Relaxed surfaces of Mg8Ga8F48NO3K4CsBaH4 (P1)

Miller indices refer to the conventional cell with roughly a = 10.3 Å, b = 10.3 Å, c = 10.2 Å, alpha = 89.9°, beta = 90.1°, gamma = 90.3°. A slab's termination, or an adsorbate's site, needn't be the most stable one. Unless it was free, the lattice is the bulk crystal's, which may come from another functional.

A (1-10) slab (2 Ba, 2 Cs, 96 F, 16 Ga, 8 H, 8 K, 16 Mg, 2 N and 6 O atoms), relaxed in r2SCAN with the first 66 atoms held:
156
Lattice="10.2159 0 0 -0.0008 14.513 0 0 0 30.9598" pbc="T T F"
O 8.945 10.93 12.671
K 1.702 0.049 12.827
K 1.79 7.316 12.808
H 9.166 10.158 13.203
H 9.135 11.69 13.232
F 3.656 5.099 13.329
F 6.397 1.402 13.407
F 3.661 2.284 13.362
Ba 7.875 3.667 13.429
F 6.412 5.951 13.397
F 6.369 8.635 13.372
F 3.728 9.536 13.367
F 3.733 12.313 13.393
F 6.342 13.24 13.387
Ga 2.529 10.925 13.745
Ga 2.49 3.694 13.754
Ga 7.619 7.36 13.813
Ga 7.609 14.504 13.813
F 1.18 2.387 14.13
F 1.271 12.26 14.136
F 1.197 5.023 14.152
F 8.955 8.603 14.225
F 1.282 9.574 14.159
F 8.92 13.244 14.223
F 8.855 1.363 14.263
F 8.869 5.986 14.263
F 0.843 0.055 15.491
Cs 6.415 10.911 15.469
F 3.123 3.695 15.556
F 9.435 3.667 15.61
F 0.844 7.307 15.592
F 7.022 7.397 15.637
Mg 0.03 9.161 15.622
F 3.174 10.926 15.567
Mg 0.06 12.765 15.612
F 6.995 14.484 15.642
Mg 0.036 1.823 15.661
Mg 0.002 5.489 15.667
F 9.551 10.956 15.653
O 3.38 7.301 16.166
K 3.465 0.085 16.422
N 2.534 7.291 16.835
F 8.907 1.347 17.025
F 1.354 2.327 17.002
F 1.338 5.059 17.012
F 8.902 6.021 17.026
F 8.956 8.644 17.035
F 1.387 9.534 17.005
F 1.395 12.323 16.995
F 8.966 13.243 17.032
Ga 2.579 3.687 17.41
Ga 2.577 10.941 17.41
Ga 7.669 0.016 17.473
Ga 7.652 7.351 17.477
F 3.867 12.272 17.748
F 3.825 2.335 17.764
K 7.776 3.685 17.754
F 3.781 5.055 17.79
F 3.837 9.61 17.778
F 6.42 1.351 17.862
F 6.423 6.015 17.884
F 6.454 8.708 17.916
H 9.085 10.164 17.886
H 9.104 11.72 17.88
F 6.451 13.178 17.898
O 9.029 10.945 18.46
F 0.555 7.285 8.049
F 0.553 0.025 8.096
F 9.916 3.649 8.069
F 9.805 10.891 8.243
F 7.014 0.231 8.388
F 2.242 4.541 8.4
F 6.915 7.422 8.412
F 2.169 11.775 8.415
Mg 0.046 1.826 8.559
Mg 0.061 9.057 8.621
Mg 0.344 5.418 8.653
Mg 0.3 12.69 8.741
O 4.4 0.193 9.029
K 4.38 7.365 9.066
F 8.869 5.96 9.554
F 8.852 13.245 9.629
F 1.467 2.345 9.678
F 1.498 9.549 9.704
N 3.604 0.288 9.751
F 8.944 1.416 9.835
F 8.905 8.636 9.825
Ga 7.583 0.088 10.089
Ga 7.6 7.279 10.098
Ga 2.446 3.89 10.167
Ga 2.468 11.125 10.163
F 3.907 9.884 10.299
F 3.836 2.537 10.395
F 1.111 5.273 10.414
K 7.723 10.982 10.368
H 8.595 2.974 10.486
H 8.671 4.54 10.461
F 3.775 5.134 10.512
F 1.072 12.446 10.477
F 3.703 12.481 10.542
F 6.364 5.972 10.605
F 6.397 8.663 10.622
F 6.346 13.263 10.574
F 6.422 1.452 10.696
O 8.743 3.759 11.037
F 4.283 0.133 11.83
F 4.282 7.395 11.82
Mg 5.021 1.952 11.944
Mg 5.041 9.198 11.935
F 8.244 0.041 11.992
F 1.929 3.532 11.961
Mg 5.02 5.584 11.979
F 8.259 7.218 11.98
F 2.005 10.729 11.961
F 5.702 10.985 12.036
Mg 5.054 12.778 11.969
F 5.668 3.745 12.168
F 4.286 0.075 19.194
F 1.862 3.591 19.184
Mg 5.037 5.574 19.246
F 1.841 10.866 19.17
F 8.38 0.012 19.304
Mg 5.031 1.893 19.255
F 5.721 3.722 19.338
F 8.373 7.251 19.293
F 4.274 7.375 19.298
Mg 5.054 9.175 19.279
Mg 5.047 12.788 19.269
F 5.822 10.993 19.446
O 9.066 3.878 20.274
H 9.839 4.414 20.51
F 6.349 6.168 20.606
F 3.708 9.758 20.638
F 3.719 2.436 20.656
H 9.216 3.026 20.714
F 6.398 13.297 20.674
K 2.061 0.26 20.849
F 6.239 1.342 20.768
F 3.806 5.046 20.841
K 2.003 7.604 20.796
F 6.422 8.799 20.803
Ba 8.117 11.101 20.829
F 3.696 12.385 20.751
Ga 2.43 3.816 20.931
Ga 2.383 11.089 20.928
Ga 7.649 0.178 21.003
Ga 7.668 7.431 21.009
F 1.23 5.174 21.209
F 1.126 12.381 21.243
F 8.945 8.734 21.344
F 8.645 1.528 21.666
F 1.604 2.659 22.018
F 1.576 9.911 22.011
F 8.496 13.423 21.995
Cs 6.74 3.877 22.328
F 8.044 6.52 22.491

A (1-10) slab (2 Ba, 2 Cs, 96 F, 16 Ga, 8 H, 8 K, 16 Mg, 2 N and 6 O atoms), relaxed in r2SCAN with the first 62 atoms held:
156
Lattice="10.2159 0 0 -0.0008 14.513 0 0 0 30.9824" pbc="T T F"
F 4.249 0.048 13.134
F 1.929 3.694 13.139
F 4.287 7.314 13.054
F 1.951 10.916 13.149
F 8.289 0.097 13.236
Mg 5.006 1.827 13.19
Mg 5.027 5.52 13.19
F 8.29 7.261 13.234
Mg 5.056 9.124 13.181
F 5.679 10.944 13.208
Mg 5.031 12.765 13.178
F 5.683 3.675 13.324
O 8.945 10.93 13.899
K 1.79 7.316 14.035
K 1.702 0.049 14.055
H 9.166 10.158 14.43
H 9.135 11.69 14.46
F 6.397 1.402 14.635
F 3.661 2.284 14.59
F 3.656 5.099 14.557
F 6.412 5.951 14.625
F 6.369 8.635 14.6
F 3.728 9.536 14.595
F 3.733 12.313 14.621
F 6.342 13.24 14.615
Ba 7.875 3.667 14.657
Ga 2.49 3.694 14.982
Ga 7.619 7.36 15.041
Ga 2.529 10.925 14.972
Ga 7.609 14.504 15.04
F 1.18 2.387 15.357
F 1.197 5.023 15.38
F 1.282 9.574 15.387
F 1.271 12.26 15.364
F 8.855 1.363 15.491
F 8.869 5.986 15.491
F 8.955 8.603 15.453
F 8.92 13.244 15.451
F 0.843 0.055 16.719
Cs 6.415 10.911 16.697
F 3.123 3.695 16.784
F 9.435 3.667 16.838
F 0.844 7.307 16.82
Mg 0.03 9.161 16.85
F 3.174 10.926 16.795
Mg 0.06 12.765 16.84
Mg 0.036 1.823 16.889
Mg 0.002 5.489 16.895
F 7.022 7.397 16.865
F 9.551 10.956 16.881
F 6.995 14.484 16.87
O 3.38 7.301 17.394
K 3.465 0.085 17.65
N 2.534 7.291 18.063
F 1.354 2.327 18.23
F 1.338 5.059 18.24
F 1.387 9.534 18.233
F 1.395 12.323 18.223
F 8.907 1.347 18.253
F 8.902 6.021 18.254
F 8.956 8.644 18.263
F 8.966 13.243 18.26
F 9.851 8.954 7.721
F 0.602 0.058 9.241
F 10.041 3.663 9.174
F 2.993 3.7 9.54
F 0.851 7.23 9.493
Mg 10.194 9.11 9.491
F 2.178 11.827 9.605
F 6.809 0.431 9.693
Mg 0.163 1.839 9.74
Mg 0.178 5.507 9.736
F 6.534 7.002 9.75
F 9.699 11.056 9.689
Cs 6.125 3.657 9.818
Mg 0.285 12.76 9.934
O 4.174 14.405 10.09
K 3.788 7.479 10.283
F 8.787 5.846 10.717
F 8.782 8.49 10.757
F 1.357 9.613 10.837
F 8.837 13.404 10.809
F 8.891 1.545 10.887
N 3.454 14.309 10.891
F 1.407 2.193 11.084
F 1.336 5.062 11.131
Ga 7.574 0.157 11.326
Ga 2.592 3.668 11.326
Ga 7.516 7.226 11.284
Ga 2.371 11.107 11.33
K 7.78 10.955 11.546
F 3.778 9.828 11.574
F 1.153 12.637 11.641
F 3.891 2.333 11.68
F 3.893 5.012 11.67
F 3.773 12.406 11.664
H 8.976 2.949 11.802
H 8.906 4.521 11.783
F 6.368 8.609 11.826
F 6.361 13.319 11.822
F 6.501 1.545 11.99
F 6.533 5.799 11.996
O 8.988 3.745 12.361
Ga 2.568 3.704 18.626
Ga 2.57 10.931 18.617
Ga 7.672 0.001 18.675
Ga 7.66 7.354 18.659
F 3.849 2.411 19.033
F 3.903 9.679 19.044
H 9.075 11.65 19.1
F 6.334 13.274 19.068
F 3.72 5.055 19.239
F 6.506 8.719 19.19
H 8.989 10.103 19.221
F 3.793 12.272 19.151
F 6.491 6.043 19.267
F 6.592 1.362 19.428
K 8.275 3.597 19.629
O 8.934 10.928 19.733
F 1.681 3.675 20.395
F 1.799 10.799 20.383
F 4.273 0.161 20.473
F 8.491 7.366 20.472
Mg 5.143 9.278 20.546
F 8.41 14.228 20.473
Mg 5.024 1.992 20.608
F 5.798 3.781 20.632
Mg 5.094 5.586 20.624
Mg 5.046 12.879 20.579
F 4.44 7.435 20.666
F 5.887 11.105 20.771
F 8.685 1.941 21.837
F 3.547 2.542 21.806
F 3.747 9.877 21.87
F 6.458 13.425 21.898
Ga 7.65 0.472 22.021
F 6.523 8.824 21.982
F 3.564 12.499 22.022
K 1.899 0.375 22.069
Ga 2.304 3.936 22.117
F 3.682 5.161 22.083
F 6.469 6.193 22.116
Ga 2.332 11.138 22.113
Ba 8.293 11.435 22.137
F 6.122 1.434 22.195
Ga 7.785 7.467 22.151
F 0.906 12.314 22.335
F 1.125 5.382 22.435
K 2.49 7.628 22.411
H 9.839 5.775 22.748
O 8.882 5.988 22.948
F 8.852 8.712 22.915
H 8.395 5.156 22.97
F 8.56 13.965 23.209
F 1.489 2.864 23.276
F 1.64 9.988 23.301

A (-111) slab (2 Ba, 2 Cs, 96 F, 16 Ga, 8 H, 8 K, 16 Mg, 2 N and 6 O atoms), relaxed in r2SCAN with the first 64 atoms held:
156
Lattice="14.4926 0 0 -7.2718 12.5598 0 0 0 27.6183" pbc="T T F"
N -2.482 6.977 11.242
O -1.555 7.526 11.191
O 9.576 1.393 11.589
Ba 4.807 7.01 11.581
Ga 6.27 3.609 11.739
Ga -0.935 3.708 11.735
Ga -4.57 9.985 11.735
Ga 2.584 9.989 11.745
H 9.85 0.659 12.149
H 9.046 1.965 12.155
Cs -0.876 12.09 12.391
F 0.442 2.944 12.749
F -0.965 5.271 12.745
F 7.617 2.933 12.836
F 6.232 5.172 12.831
F -3.202 9.24 12.767
F 3.925 9.179 12.839
F 8.564 9.215 12.834
F -4.499 11.565 12.761
F 4.926 2.808 12.869
F 12.228 2.912 12.855
F 1.227 9.247 12.881
F 2.694 11.489 12.857
K 9.769 5.701 13.446
K 6.2 12.032 13.481
F 1.232 0.774 14.137
F -2.467 7.006 14.179
F 7.574 7.132 14.201
F 6.254 9.414 14.229
F 11.302 0.825 14.285
F 2.711 3.12 14.339
F 9.96 3.152 14.259
F 4.807 7.01 14.263
F 4.061 0.798 14.387
F 8.487 0.792 14.366
F 0.365 7.151 14.359
F -0.978 9.485 14.403
Mg 0.802 2.616 14.688
Ga 4.454 2.587 14.75
Ga 11.711 2.623 14.673
Mg -1.038 5.758 14.671
Mg -2.854 8.838 14.666
Ga 0.766 8.927 14.744
Ga 8.03 8.906 14.658
Mg -4.689 12.043 14.679
Mg 2.618 12.091 14.745
Mg 8.111 2.666 14.755
Mg 6.28 5.732 14.78
Mg 4.416 8.889 14.766
K 2.55 5.723 15.041
F -4.734 8.277 15.021
F -6.132 10.722 14.992
F -1.052 2.02 15.064
F 6.234 2.131 15.147
F -2.452 4.417 15.089
F 0.315 4.437 15.073
F 4.885 4.373 15.107
F 7.819 4.579 15.112
F 2.539 8.416 15.104
F 1.258 10.706 15.143
F -3.371 10.674 15.169
F 4.136 10.827 15.195
H 6.667 0.622 15.916
H 0.158 11.826 15.91
F 5 2.918 8.126
F 0.404 3.023 8.117
F 1.369 9.23 8.119
F 12.142 2.875 8.219
F -0.886 5.242 8.191
F 8.58 9.224 8.164
F -3.17 9.284 8.193
F -4.439 11.537 8.152
F 7.702 3.006 8.265
F 6.339 5.247 8.304
F 4.063 9.245 8.292
F 2.789 11.536 8.263
F 0.361 0.255 8.478
F 7.672 0.293 8.493
F 1.35 6.454 8.464
F -3.303 6.538 8.582
Mg 6.282 1.639 8.702
Mg -0.888 1.674 8.736
F 2.591 4.221 8.687
Mg 4.484 4.636 8.736
Mg -2.691 4.727 8.734
Ga 0.795 4.709 8.743
F 8.521 6.513 8.709
Mg 2.604 7.931 8.721
Mg -4.55 7.986 8.714
F -1.013 10.571 8.666
Mg -6.267 11.038 8.718
Mg 0.893 10.974 8.692
F 4.971 0.214 8.834
F 12.208 0.186 8.783
F 9.82 4.269 8.756
Ga 8.029 4.736 8.843
F 6.243 10.511 8.793
Ga -2.807 10.988 8.785
Ga 4.449 10.958 8.864
F 3.954 6.514 9.007
K 9.956 1.603 9.061
H 7.185 7.533 9.389
H 6.481 8.881 9.482
O 6.571 8.035 9.943
F 0.491 4.559 10.541
F -0.836 2.211 10.57
F 6.304 2.154 10.573
F 4.934 4.441 10.644
F -2.233 4.483 10.572
F 7.644 4.547 10.635
F 2.682 8.428 10.622
F -4.5 8.479 10.572
F -5.797 10.83 10.57
F -3.112 10.794 10.584
F 1.362 10.769 10.56
F 4.086 10.726 10.651
K 2.533 1.567 12.06
O -0.667 12.256 16.209
F 11.217 2.337 16.449
F 7.503 8.63 16.421
F 1.359 2.317 16.511
F 4.061 2.331 16.543
F -1.038 6.293 16.531
F 2.681 0.022 16.578
F 9.782 0.094 16.62
F 8.476 2.411 16.634
F 6.159 6.307 16.595
F -2.385 8.599 16.567
F 0.356 8.619 16.561
F 4.843 8.595 16.619
O 5.825 11.64 17.405
O 2.186 5.52 17.627
Ba -2.587 11.05 17.646
Ga 2.576 1.582 17.783
Ga 9.835 1.6 17.787
Ga -1.122 7.679 17.783
Ga 6.228 7.803 17.759
N 5.185 10.894 17.873
H 2.434 4.67 18.068
H 1.364 5.848 18.051
K 9.753 5.798 18.159
K 6.298 2.459 18.305
K 2.607 8.275 18.289
Cs -1.044 2.989 18.417
F 4.097 0.804 18.619
F 11.299 0.876 18.648
F 10.067 3.272 18.587
F 7.683 7.192 18.641
F 6.288 9.587 18.569
F 1.23 0.872 18.747
F 2.753 3.188 18.653
F -2.501 6.895 18.678
F 0.323 6.991 18.704
F -1.106 9.3 18.699
F 8.43 1.078 18.855
F 4.886 7.266 18.86
